Relaxed structures from a DFT study of a Si dangling bond (backed by two Si and one O) near the interface of La-doped HfO2/SiO2 on Si(001)

They can include metastable forms and reference structures, such as a clean host or a free molecule. Learned potentials proposed many of the starting structures, and made any amorphous part.

A periodic cell (H3Hf29La4O128Si122, charge +1), relaxed in r2SCAN:
286
Lattice="10.8885 0 0 0 10.8885 0 -0.2157 0.2866 38.3443" pbc="T T T"
Si 7.339 1.504 0.135
Si 6.42 6.609 0.309
Si 3.553 9.486 0.273
Si 1.638 7.018 0.444
Si 9.243 3.978 0.455
Si 4.285 4.357 0.497
Si 9.936 10.043 0.483
Si 0.676 0.966 0.59
Si 5.519 2.632 1.478
Si 5.315 8.333 1.505
Si 10.871 8.216 1.637
Si 8.003 5.516 1.693
Si 2.492 0.045 1.756
Si 8.243 0.099 1.787
Si 10.75 2.786 1.806
Si 2.77 5.532 1.846
Si 4.028 1.422 2.92
Si 6.725 9.603 2.945
Si 6.714 4.061 3.022
Si 9.437 6.884 2.973
Si 1.31 4.15 3.066
Si 4.081 6.99 3.092
Si 9.437 1.491 3.235
Si 1.249 9.54 3.151
Si 5.358 0.065 4.332
Si 8.081 8.24 4.344
Si 2.693 2.772 4.369
Si 5.394 5.507 4.375
Si 10.799 5.528 4.371
Si 10.81 0.06 4.484
Si 8.042 2.825 4.509
Si 2.661 8.238 4.478
Si 4.008 4.162 5.742
Si 6.767 6.857 5.742
Si 1.332 1.423 5.78
Si 6.678 1.411 5.779
Si 9.46 4.188 5.784
Si 1.273 6.858 5.775
Si 4.033 9.62 5.772
Si 9.419 9.58 5.769
Si 8.071 0.056 7.117
Si 5.342 2.799 7.129
Si 10.823 2.799 7.109
Si 2.639 5.494 7.117
Si 5.389 8.225 7.097
Si 10.807 8.24 7.123
Si 2.679 0.068 7.152
Si 8.113 5.534 7.15
Si 4.002 1.443 8.516
Si 9.446 1.425 8.462
Si 1.285 4.143 8.487
Si 6.732 4.151 8.481
Si 4.016 6.865 8.459
Si 9.468 6.895 8.505
Si 1.295 9.59 8.495
Si 6.731 9.587 8.481
Si -0.054 0.102 9.834
Si 5.396 0.081 9.839
Si 8.062 2.757 9.839
Si -0.056 5.526 9.839
Si 5.368 5.512 9.84
Si 2.661 8.202 9.845
Si 8.1 8.253 9.846
Si 2.614 2.78 9.863
Si 9.469 4.115 11.133
Si 3.998 4.131 11.185
Si 1.316 6.837 11.238
Si 6.744 6.877 11.193
Si 4.026 9.608 11.164
Si 9.456 9.647 11.17
Si 1.274 1.444 11.268
Si 6.701 1.427 11.273
Si 8.123 5.463 12.48
Si -0.06 8.287 12.484
Si 5.429 8.302 12.538
Si 8.139 0.099 12.596
Si 5.237 2.756 12.623
Si 10.77 2.842 12.607
Si 2.644 5.391 12.609
Si 2.707 10.956 12.559
Si 9.517 6.832 13.759
Si 3.966 6.923 13.817
Si 6.75 4.061 13.865
Si 1.288 9.648 13.862
Si 9.434 1.498 14.012
Si 6.782 9.641 13.963
Si 3.898 1.411 14.12
Si 1.288 4.05 14.09
Si 5.766 5.906 14.81
Si 0.309 0.459 15.125
Si 8.006 7.973 15.086
Si 0.232 5.842 15.165
Si 2.449 8.088 15.156
Si 5.615 0.302 15.313
Si 7.806 2.591 15.375
Si 1.979 2.168 15.455
O 6.813 6.885 15.553
O 1.36 6.956 15.582
O 6.697 1.451 15.781
O 8.899 8.377 16.378
H 10.783 10.834 16.447
O 3.194 8.592 16.501
O 10.469 5.444 16.592
O 8.231 3.419 16.702
O 5.059 10.47 16.662
O 2.022 2.361 17.111
Si 3.799 9.786 17.408
O 2.641 10.844 17.681
Si 8.903 8.323 17.991
Si 8.127 3.971 18.232
Si 10.516 5.637 18.185
Si 1.907 1.25 18.342
O 7.209 5.307 18.331
O 7.407 7.962 18.465
O 9.414 9.755 18.473
O 0.358 0.818 18.614
O 9.88 7.115 18.577
O 9.607 4.419 18.729
O 1.11 5.597 18.813
O 4.315 9.154 18.794
O 7.501 2.796 19.114
O 5.176 6.702 19.09
Si 6.798 6.627 19.199
Si 10.311 10.683 19.472
O 2.583 1.676 19.733
Si 4.269 7.851 19.786
O 5.732 0.964 19.904
O 2.797 7.218 20.049
Si 2.05 5.772 20.13
O 3.219 4.66 20.165
O 0.35 9.566 20.239
Si 6.563 2.269 20.323
O 9.389 0.587 20.492
O 5.586 3.546 20.708
O 7.296 6.674 20.725
O 2.901 9.858 20.887
O 5.123 8.462 21.039
Hf 4.767 10.601 21.11
O 0.579 3.096 21.24
Si 4.273 4.285 21.345
O 1.051 5.654 21.425
La 9.931 7.403 21.512
Si 1.428 9.767 21.487
O 9.476 4.994 21.556
O 8.471 9.188 21.641
Hf 2.109 1.954 21.691
O 7.464 2.086 21.661
Si 0.023 4.399 21.973
O 4.942 5.554 22.094
O 1.09 0.292 22.226
Hf 8.381 0.274 22.174
O 3.931 0.955 22.343
Hf 6.796 8.296 22.34
O 3.442 3.423 22.421
O 1.085 8.53 22.421
O 6.323 10.408 22.403
La 7.342 4.576 22.54
O 7.853 6.807 23.139
O 9.653 0.543 23.602
O -0.042 4.126 23.554
O 2.664 6.81 23.663
O 10.228 7.42 23.777
O 5.302 8.129 23.835
O 1.95 1.986 23.93
Hf 4.501 6.365 23.931
O 5.776 2.62 24.07
Hf 3.999 1.788 24.227
O 7.578 9.119 24.334
Hf 1.175 7.849 24.436
O 6.233 5.193 24.492
Hf 0.496 0.8 24.602
O 1.373 9.891 24.94
Hf 8.647 7.482 24.987
O 4.182 10.827 25.004
Hf 5.871 9.735 25.261
O 0.824 6.009 25.422
Hf 10.71 4.286 25.527
O 9.005 5.49 25.583
O 10.376 2.162 25.755
Hf 5.98 3.702 25.802
O 4.18 5.831 25.859
O 4.201 2.692 26.18
O 2.253 7.912 26.299
O 9.844 8.473 26.257
O 7.688 2.987 26.407
O 4.801 8.676 26.563
Hf 2.773 9.863 26.562
O 6.668 10.903 26.646
O 1.887 0.879 26.666
O 1.525 3.975 26.813
Hf 2.318 5.915 26.792
O 7.42 7.408 26.82
Hf 9.145 1.988 27.447
O 6.315 5.052 27.375
Hf 5.388 6.869 27.358
O 9.871 4.098 27.536
Hf 8.302 5.464 27.55
O 9.67 10.916 27.738
Hf 3.16 1.991 27.812
O 4.049 10.901 27.937
Hf 8.994 8.805 28.005
O 3.791 5.955 28.295
O 1.066 6.131 28.399
O 1.703 9.57 28.4
Hf 6.13 0.36 28.526
O 9.23 6.823 28.697
O -0.162 2.143 28.814
Hf 0.657 4.057 28.815
O 7.595 1.791 28.944
O 5.018 2.137 29.043
O 7.399 9.622 29.031
O 2.501 3.393 29.157
Hf 0.332 11.061 29.167
O 5.763 7.244 29.294
O 8.032 4.651 29.433
O 10.332 9.169 29.497
O 2.249 0.928 29.561
Hf 1.131 7.734 29.694
O 3.194 8.023 29.799
Hf 3.231 10.042 29.961
Hf 6.69 3.306 30.134
O 5.236 10.23 30.141
Hf 4.115 6.183 30.244
O 5.095 4.445 30.523
Hf 6.45 8.645 30.631
O -0.066 4.65 30.66
O 2.157 5.809 30.837
Hf 9.07 5.905 30.817
O 8.086 7.627 30.901
O 10.705 7.157 31.029
La 3.575 2.356 31.141
O -0.095 0.537 31.176
O 1.486 9.258 31.181
O 6.098 2.019 31.649
O 1.175 2.916 31.745
O 5.092 7.455 31.743
O 7.844 4.283 31.846
Si 1.33 4.697 31.801
O 3.337 10.899 31.854
La 9.75 8.977 31.992
Si 0.046 1.803 32.182
O 9.436 2.354 32.296
O 2.94 4.325 32.534
O 7.229 9.61 32.454
O 9.245 6.556 32.935
Hf 2.275 9.704 33.049
Si 8.473 3.401 33.06
O 0.655 5.246 33.156
Si 6.019 1.98 33.274
Si 4.614 7.452 33.31
O 3.08 7.938 33.354
O 4.813 3.052 33.616
O 0.524 1.346 33.69
O 4.789 5.88 33.747
O 5.754 0.475 33.81
Si 3.97 4.468 33.773
O 7.375 2.565 33.907
Si 10.135 5.619 33.87
O 0.291 9.738 33.871
Si 6.459 9.877 33.864
O 9.316 4.238 34.136
O 5.483 8.581 34.097
O 3.057 10.667 34.611
Si 0.044 11.096 34.769
O 3.242 4.463 35.19
O 7.389 9.896 35.209
O 9.423 0.548 35.259
O 10.499 6.203 35.33
Si 2.618 0.412 35.999
O 2.751 2.028 36.025
O 0.996 11.011 36.079
Si 8.24 10.826 36.221
Si 2.49 3.588 36.301
O 0.939 4.065 36.322
Si 0.09 5.415 36.649
O 7.247 0.985 37.02
O 3.472 10.648 37.234
H 6.847 7.415 37.42
O 9.033 9.965 37.358
O 9.689 5 37.518
O 0.967 6.477 37.478
H 0.819 1.819 37.627
O 3.14 3.948 37.721
O 8.017 3.125 38.204
O 5.088 5.76 38.193
O 2.416 8.477 38.229

A periodic cell (H3Hf29La4O128Si122, charge +1), relaxed in HSE06:
286
Lattice="10.8885 0 0 0 10.8885 0 -0.2157 0.2866 38.3443" pbc="T T T"
Si 7.34 1.504 0.158
Si 6.422 6.61 0.329
Si 3.548 9.478 0.291
Si 9.24 3.974 0.468
Si 4.294 4.356 0.519
Si 1.632 7.018 0.466
Si 9.929 10.038 0.518
Si 0.669 0.954 0.623
Si 5.525 2.629 1.497
Si 5.309 8.33 1.522
Si 8.006 5.515 1.707
Si 10.872 8.217 1.664
Si 2.492 0.039 1.776
Si 8.238 0.1 1.81
Si 10.743 2.782 1.823
Si 2.768 5.528 1.859
Si 4.029 1.421 2.931
Si 6.718 4.06 3.034
Si 9.437 6.882 2.988
Si 6.718 9.601 2.957
Si 1.308 4.146 3.076
Si 4.077 6.988 3.103
Si 1.25 9.539 3.17
Si 9.433 1.491 3.252
Si 5.356 0.064 4.34
Si 8.078 8.24 4.349
Si 2.692 2.769 4.374
Si 5.393 5.505 4.378
Si 10.799 5.526 4.379
Si 10.81 0.062 4.493
Si 8.04 2.826 4.522
Si 2.66 8.235 4.49
Si 4.007 4.162 5.741
Si 6.764 6.856 5.743
Si 1.332 1.423 5.784
Si 6.675 1.41 5.784
Si 9.46 4.188 5.789
Si 1.271 6.856 5.78
Si 4.032 9.62 5.777
Si 9.417 9.58 5.77
Si 8.07 0.055 7.116
Si 5.339 2.8 7.126
Si 10.823 2.798 7.108
Si 2.639 5.492 7.115
Si 8.112 5.535 7.148
Si 5.389 8.223 7.095
Si 10.805 8.24 7.12
Si 2.677 0.067 7.152
Si 4 1.445 8.51
Si 9.445 1.425 8.456
Si 1.285 4.144 8.48
Si 6.731 4.151 8.473
Si 4.016 6.865 8.453
Si 9.466 6.897 8.498
Si 1.293 9.589 8.489
Si 6.73 9.586 8.474
Si -0.054 0.102 9.823
Si 5.396 0.082 9.824
Si 8.06 2.757 9.827
Si 5.368 5.512 9.828
Si 10.832 5.527 9.823
Si 2.659 8.201 9.834
Si 8.099 8.255 9.836
Si 2.611 2.78 9.853
Si 9.47 4.117 11.112
Si 4.025 9.61 11.143
Si 3.997 4.132 11.166
Si 1.312 6.837 11.222
Si 6.744 6.877 11.179
Si 9.456 9.648 11.154
Si 1.272 1.445 11.256
Si 6.699 1.426 11.256
Si 8.127 5.461 12.458
Si -0.064 8.286 12.465
Si 5.425 8.305 12.512
Si 2.709 10.956 12.538
Si 8.139 0.102 12.575
Si 5.232 2.753 12.599
Si 10.768 2.846 12.586
Si 2.642 5.391 12.584
Si 9.518 6.831 13.741
Si 6.751 4.055 13.829
Si 3.954 6.933 13.783
Si 1.285 9.651 13.834
Si 6.781 9.643 13.932
Si 9.431 1.505 13.987
Si 3.898 1.41 14.096
Si 1.291 4.05 14.062
Si 5.769 5.918 14.742
Si 0.312 0.469 15.089
Si 0.238 5.839 15.14
Si 7.998 7.973 15.054
Si 2.444 8.094 15.13
Si 5.617 0.302 15.285
Si 7.799 2.594 15.35
Si 1.982 2.17 15.426
O 6.799 6.886 15.505
O 1.363 6.957 15.547
O 6.695 1.453 15.748
O 8.873 8.369 16.356
H 10.785 10.846 16.41
O 3.186 8.605 16.471
O 10.491 5.432 16.568
O 5.068 10.455 16.626
O 8.215 3.435 16.669
O 2.023 2.36 17.08
Si 3.806 9.787 17.379
O 2.669 10.863 17.654
Si 8.909 8.314 17.965
Si 8.117 3.981 18.199
Si 10.52 5.633 18.159
Si 1.915 1.254 18.314
O 7.21 5.319 18.315
O 9.439 9.742 18.431
O 9.885 7.109 18.541
O 7.424 7.966 18.472
O 0.372 0.798 18.576
O 9.599 4.422 18.697
O 1.108 5.597 18.795
O 4.314 9.153 18.764
O 7.481 2.807 19.071
O 5.186 6.716 19.078
Si 6.803 6.633 19.192
Si 10.322 10.672 19.434
O 2.567 1.682 19.713
Si 4.273 7.862 19.769
O 5.704 1.001 19.893
O 2.805 7.218 20.021
O 3.216 4.665 20.141
Si 2.052 5.778 20.105
O 0.349 9.563 20.224
Si 6.555 2.294 20.292
O 9.384 0.577 20.436
O 5.597 3.583 20.686
O 7.296 6.663 20.72
O 2.902 9.856 20.863
O 5.128 8.479 21.018
Hf 4.762 10.614 21.092
O 0.581 3.107 21.256
Si 4.269 4.299 21.321
O 1.056 5.667 21.401
La 9.939 7.416 21.531
Si 1.431 9.769 21.465
O 7.47 2.113 21.616
O 9.493 5.014 21.58
Hf 2.114 1.958 21.68
O 8.487 9.191 21.654
Si 0.041 4.417 21.981
Hf 8.387 0.295 22.125
O 4.919 5.57 22.074
O 1.09 0.292 22.198
Hf 6.796 8.323 22.346
O 6.346 10.423 22.341
O 3.916 0.93 22.353
O 3.46 3.412 22.384
O 1.089 8.54 22.408
La 7.328 4.627 22.472
O 7.843 6.82 23.142
O 9.645 0.574 23.562
O 0.002 4.158 23.562
O 2.661 6.819 23.675
O 10.222 7.465 23.782
O 5.298 8.134 23.83
O 1.95 1.978 23.911
Hf 4.495 6.368 23.926
O 5.776 2.525 24.097
Hf 3.989 1.745 24.248
O 7.556 9.119 24.339
O 6.192 5.131 24.438
Hf 1.177 7.871 24.433
Hf 0.475 0.811 24.57
O 1.354 9.916 24.948
Hf 8.645 7.494 24.994
O 4.184 10.794 25.031
Hf 5.871 9.711 25.308
O 0.808 6.043 25.432
Hf 10.714 4.307 25.532
O 9.004 5.504 25.591
O 10.388 2.165 25.754
Hf 6.006 3.659 25.775
O 4.175 5.878 25.862
O 4.216 2.686 26.192
O 2.233 7.94 26.296
O 9.81 8.495 26.273
O 7.713 2.974 26.408
O 4.793 8.659 26.593
Hf 2.768 9.878 26.578
O 1.931 0.889 26.679
O 6.668 10.879 26.685
O 1.512 4.021 26.811
Hf 2.312 5.949 26.792
O 7.408 7.402 26.82
O 6.317 5.04 27.338
Hf 5.387 6.853 27.369
Hf 9.162 1.989 27.458
O 9.873 4.101 27.543
Hf 8.297 5.46 27.551
Hf 3.199 1.974 27.84
O 9.676 10.921 27.774
Hf 8.995 8.807 28.032
O 4.062 10.883 27.969
O 3.785 5.962 28.3
O 1.074 6.147 28.411
O 1.711 9.575 28.431
Hf 6.144 0.344 28.564
O 9.218 6.821 28.704
O -0.143 2.147 28.815
Hf 0.675 4.065 28.81
O 7.598 1.794 28.955
O 5.025 2.116 29.075
O 7.404 9.61 29.066
O 2.509 3.381 29.153
Hf 0.336 11.067 29.199
O 5.764 7.226 29.314
O 8.016 4.657 29.437
O 10.34 9.168 29.517
O 2.26 0.926 29.583
Hf 1.135 7.742 29.715
O 3.192 8.016 29.839
Hf 3.237 10.04 29.983
Hf 6.69 3.303 30.151
O 5.244 10.205 30.167
Hf 4.116 6.175 30.251
O 5.088 4.432 30.529
O -0.059 4.64 30.662
Hf 6.453 8.621 30.658
Hf 9.078 5.899 30.817
O 2.165 5.776 30.851
O 8.097 7.62 30.921
O 10.708 7.147 31.034
O -0.104 0.543 31.197
La 3.568 2.362 31.157
O 1.486 9.262 31.204
O 6.087 2.021 31.666
O 1.173 2.908 31.767
O 7.851 4.277 31.848
Si 1.324 4.682 31.812
O 5.095 7.43 31.767
O 3.333 10.907 31.868
La 9.757 8.952 32.013
Si 0.041 1.801 32.208
O 9.438 2.36 32.325
O 7.251 9.59 32.485
O 2.932 4.307 32.562
O 9.258 6.565 32.947
Si 8.467 3.405 33.074
Hf 2.28 9.713 33.069
O 0.642 5.231 33.162
Si 6.017 1.975 33.288
Si 4.618 7.443 33.333
O 3.095 7.953 33.375
O 4.808 3.041 33.633
O 0.511 1.337 33.711
O 5.774 0.465 33.817
Si 3.964 4.454 33.795
O 4.774 5.872 33.772
O 7.366 2.574 33.914
Si 10.133 5.619 33.883
O 0.291 9.734 33.884
Si 6.473 9.865 33.887
O 9.295 4.252 34.149
O 5.498 8.569 34.111
O 3.048 10.681 34.632
Si 0.039 11.084 34.788
O 3.247 4.443 35.214
O 7.382 9.889 35.244
O 9.42 0.524 35.285
O 10.506 6.192 35.342
Si 2.608 0.409 36.024
O 2.737 2.022 36.069
O 0.99 11.004 36.096
Si 2.495 3.584 36.333
Si 8.238 10.816 36.253
O 0.95 4.073 36.36
Si 0.087 5.416 36.67
O 7.25 0.98 37.049
O 3.461 10.636 37.252
H 6.844 7.417 37.44
O 9.028 9.962 37.394
O 9.687 4.99 37.531
O 0.939 6.49 37.504
H 0.801 1.796 37.653
O 3.157 3.944 37.744
O 8.008 3.126 38.226
O 5.095 5.758 38.22
O 2.414 8.47 38.254

A periodic cell (H3Hf29La4O128Si122, net moment 1 μB), relaxed in HSE06:
286
Lattice="10.8885 0 0 0 10.8885 0 -0.2157 0.2866 38.3443" pbc="T T T"
Si 7.348 1.501 0.163
Si 6.426 6.606 0.339
Si 3.552 9.473 0.302
Si 9.247 3.969 0.472
Si 4.302 4.353 0.529
Si 1.636 7.017 0.472
Si 9.939 10.036 0.526
Si 0.678 0.952 0.632
Si 5.533 2.626 1.506
Si 5.313 8.325 1.531
Si 8.013 5.51 1.712
Si 10.878 8.213 1.673
Si 2.5 0.036 1.786
Si 8.244 0.095 1.813
Si 10.749 2.78 1.829
Si 2.772 5.525 1.863
Si 4.035 1.418 2.942
Si 6.726 4.058 3.043
Si 9.441 6.879 2.997
Si 6.723 9.598 2.966
Si 1.312 4.145 3.084
Si 4.079 6.985 3.112
Si 1.255 9.537 3.179
Si 9.437 1.488 3.258
Si 5.361 0.061 4.352
Si 2.697 2.768 4.383
Si 5.399 5.504 4.386
Si 10.803 5.523 4.389
Si 8.081 8.236 4.359
Si 10.814 0.06 4.502
Si 8.046 2.822 4.531
Si 2.664 8.233 4.501
Si 4.013 4.163 5.748
Si 1.336 1.422 5.794
Si 6.68 1.408 5.795
Si 9.464 4.186 5.801
Si 1.274 6.854 5.792
Si 6.768 6.854 5.756
Si 4.036 9.617 5.789
Si 9.421 9.578 5.779
Si 5.343 2.801 7.135
Si 10.828 2.797 7.121
Si 2.646 5.491 7.125
Si 5.391 8.222 7.111
Si 10.806 8.238 7.131
Si 8.073 10.939 7.126
Si 2.681 0.067 7.164
Si 8.116 5.532 7.162
Si 4.005 1.449 8.518
Si 9.446 1.423 8.466
Si 1.293 4.145 8.491
Si 6.733 4.148 8.488
Si 4.017 6.863 8.469
Si 9.469 6.895 8.514
Si 1.296 9.586 8.499
Si 6.733 9.586 8.49
Si -0.055 0.098 9.832
Si 5.398 0.09 9.836
Si 8.067 2.755 9.842
Si -0.046 5.526 9.837
Si 5.372 5.512 9.844
Si 2.661 8.205 9.85
Si 2.62 2.784 9.864
Si 8.092 8.244 9.854
Si 9.471 4.127 11.121
Si 4 4.133 11.186
Si 1.319 6.837 11.244
Si 6.74 6.87 11.207
Si 4.037 9.612 11.151
Si 9.454 9.643 11.163
Si 1.274 1.445 11.257
Si 6.702 1.431 11.276
Si 8.106 5.428 12.477
Si 5.392 8.285 12.527
Si 10.816 8.281 12.481
Si 2.708 10.955 12.534
Si 5.257 2.778 12.626
Si 10.77 2.845 12.582
Si 2.672 5.417 12.611
Si 8.136 10.978 12.589
Si 9.489 6.823 13.74
Si 4.043 6.885 13.84
Si 1.299 9.639 13.836
Si 6.701 4.139 13.883
Si 6.771 9.615 13.932
Si 9.427 1.51 13.983
Si 1.298 4.055 14.049
Si 3.903 1.413 14.084
Si 0.316 0.469 15.072
Si 0.234 5.845 15.117
Si 7.941 7.918 15.072
Si 2.476 8.057 15.101
Si 5.63 5.784 15.156
Si 5.62 0.295 15.271
Si 7.768 2.615 15.309
Si 1.985 2.171 15.407
O 1.35 6.962 15.543
O 6.791 6.875 15.608
O 6.698 1.441 15.742
O 8.864 8.367 16.345
H -0.089 10.859 16.402
O 3.17 8.595 16.475
O 10.487 5.427 16.553
O 5.054 10.462 16.623
O 8.212 3.419 16.661
O 2.023 2.351 17.074
Si 3.798 9.778 17.36
O 2.661 10.847 17.677
Si 8.911 8.307 17.943
Si 10.518 5.627 18.135
Si 8.127 3.97 18.177
Si 1.914 1.252 18.3
O 7.229 5.312 18.34
O 9.446 9.731 18.426
O 9.884 7.101 18.539
O 7.437 7.973 18.5
O 0.372 0.804 18.597
O 9.607 4.412 18.689
O 1.104 5.594 18.784
O 4.313 9.16 18.766
O 7.491 2.806 19.072
O 5.195 6.708 19.077
Si 6.813 6.631 19.188
Si 10.311 10.672 19.424
O 2.565 1.687 19.709
Si 4.276 7.855 19.745
O 5.697 1.005 19.888
O 2.807 7.218 20.009
O 3.206 4.66 20.132
Si 2.049 5.78 20.083
O 0.324 9.569 20.247
Si 6.552 2.298 20.276
O 9.36 0.571 20.424
O 5.595 3.59 20.675
O 7.285 6.665 20.731
O 2.875 9.88 20.867
O 5.109 8.474 21.014
Hf 4.748 10.604 21.061
O 0.586 3.109 21.264
Si 4.264 4.3 21.305
O 1.06 5.675 21.39
La 9.938 7.421 21.499
Si 1.411 9.782 21.476
O 7.454 2.116 21.612
O 9.498 5.019 21.593
Hf 2.122 1.957 21.66
O 8.477 9.181 21.658
Si 0.054 4.427 21.979
Hf 8.36 0.293 22.104
O 4.901 5.576 22.063
O 1.074 0.305 22.221
O 3.916 0.92 22.346
Hf 6.783 8.311 22.329
O 6.33 10.41 22.326
O 3.467 3.404 22.373
La 7.322 4.633 22.441
O 1.082 8.552 22.422
O 7.816 6.809 23.152
O 9.615 0.577 23.544
O 0.034 4.173 23.562
O 2.643 6.82 23.698
O 10.211 7.452 23.763
O 5.288 8.129 23.826
O 1.957 1.978 23.917
Hf 4.482 6.366 23.917
O 5.794 2.478 24.107
Hf 3.991 1.731 24.231
O 7.55 9.112 24.342
O 6.162 5.099 24.419
Hf 1.154 7.881 24.441
Hf 0.458 0.809 24.518
Hf 8.64 7.482 24.979
O 1.337 9.931 24.955
O 4.166 10.786 25.036
Hf 5.868 9.709 25.297
Hf 10.722 4.307 25.525
O 0.788 6.06 25.452
O 8.998 5.488 25.578
O 10.396 2.159 25.735
Hf 6.014 3.634 25.763
O 4.175 5.895 25.861
O 4.219 2.679 26.188
O 2.229 7.954 26.297
O 9.821 8.48 26.259
O 7.728 2.975 26.415
O 4.807 8.656 26.592
Hf 2.772 9.885 26.579
O 1.928 0.879 26.739
O 6.667 10.88 26.672
O 1.522 4.032 26.802
Hf 2.314 5.962 26.785
O 7.419 7.386 26.816
O 6.316 5.029 27.324
Hf 9.182 1.983 27.447
Hf 5.395 6.846 27.361
O 9.886 4.096 27.537
Hf 8.298 5.443 27.539
Hf 3.223 1.967 27.846
O 9.692 10.913 27.763
Hf 9.015 8.789 28.023
O 4.081 10.874 27.974
O 3.79 5.963 28.298
O 1.088 6.147 28.415
O 1.737 9.563 28.445
Hf 6.164 0.331 28.557
O 9.226 6.804 28.695
O -0.125 2.143 28.804
Hf 0.691 4.062 28.799
O 7.618 1.78 28.951
O 5.048 2.107 29.077
O 7.419 9.592 29.051
O 2.524 3.376 29.15
Hf 0.361 11.062 29.177
O 5.78 7.213 29.311
O 8.023 4.646 29.429
O 10.362 9.159 29.504
O 2.283 0.92 29.598
Hf 1.159 7.737 29.721
O 3.215 8.011 29.855
Hf 3.258 10.034 29.991
Hf 6.703 3.287 30.145
Hf 4.133 6.164 30.247
O 5.267 10.197 30.169
O 5.102 4.419 30.526
O -0.044 4.632 30.655
Hf 6.47 8.609 30.653
Hf 9.092 5.889 30.807
O 2.182 5.767 30.851
O 8.116 7.614 30.914
O -0.168 7.138 31.026
O -0.089 0.535 31.178
La 3.583 2.354 31.162
O 1.498 9.249 31.217
O 6.101 2.01 31.665
O 1.185 2.899 31.762
O 7.867 4.266 31.84
Si 1.338 4.672 31.808
O 5.118 7.416 31.766
O 3.353 10.894 31.876
La 9.779 8.945 32.005
Si 0.054 1.788 32.194
O 9.449 2.345 32.312
O 7.27 9.579 32.482
O 2.946 4.295 32.562
O 9.272 6.551 32.939
Si 8.483 3.393 33.065
Hf 2.298 9.701 33.079
O 0.657 5.225 33.156
Si 6.032 1.963 33.286
Si 4.639 7.43 33.331
O 3.117 7.941 33.376
O 4.822 3.028 33.631
O 0.522 1.321 33.697
O 5.791 0.453 33.812
Si 3.977 4.443 33.796
O 4.791 5.858 33.768
O 7.382 2.565 33.908
Si 10.147 5.608 33.879
O 0.304 9.722 33.883
Si 6.494 9.854 33.886
O 9.315 4.237 34.138
O 5.519 8.556 34.108
O 3.06 10.673 34.639
Si 0.048 11.075 34.784
O 3.261 4.434 35.213
O 7.398 9.883 35.243
O 9.428 0.517 35.275
O 10.514 6.182 35.338
Si 2.617 0.404 36.032
O 2.745 2.018 36.063
O 0.998 11 36.091
Si 2.506 3.58 36.338
Si 8.251 10.814 36.257
O 0.963 4.075 36.355
Si 0.095 5.413 36.674
O 7.262 0.977 37.045
O 3.466 10.632 37.258
H 6.845 7.413 37.447
O 9.046 9.963 37.392
O 9.694 4.98 37.527
O 0.943 6.493 37.501
H 0.809 1.787 37.659
O 3.17 3.939 37.744
O 8.018 3.121 38.221
O 5.1 5.754 38.222
O 2.416 8.469 38.252
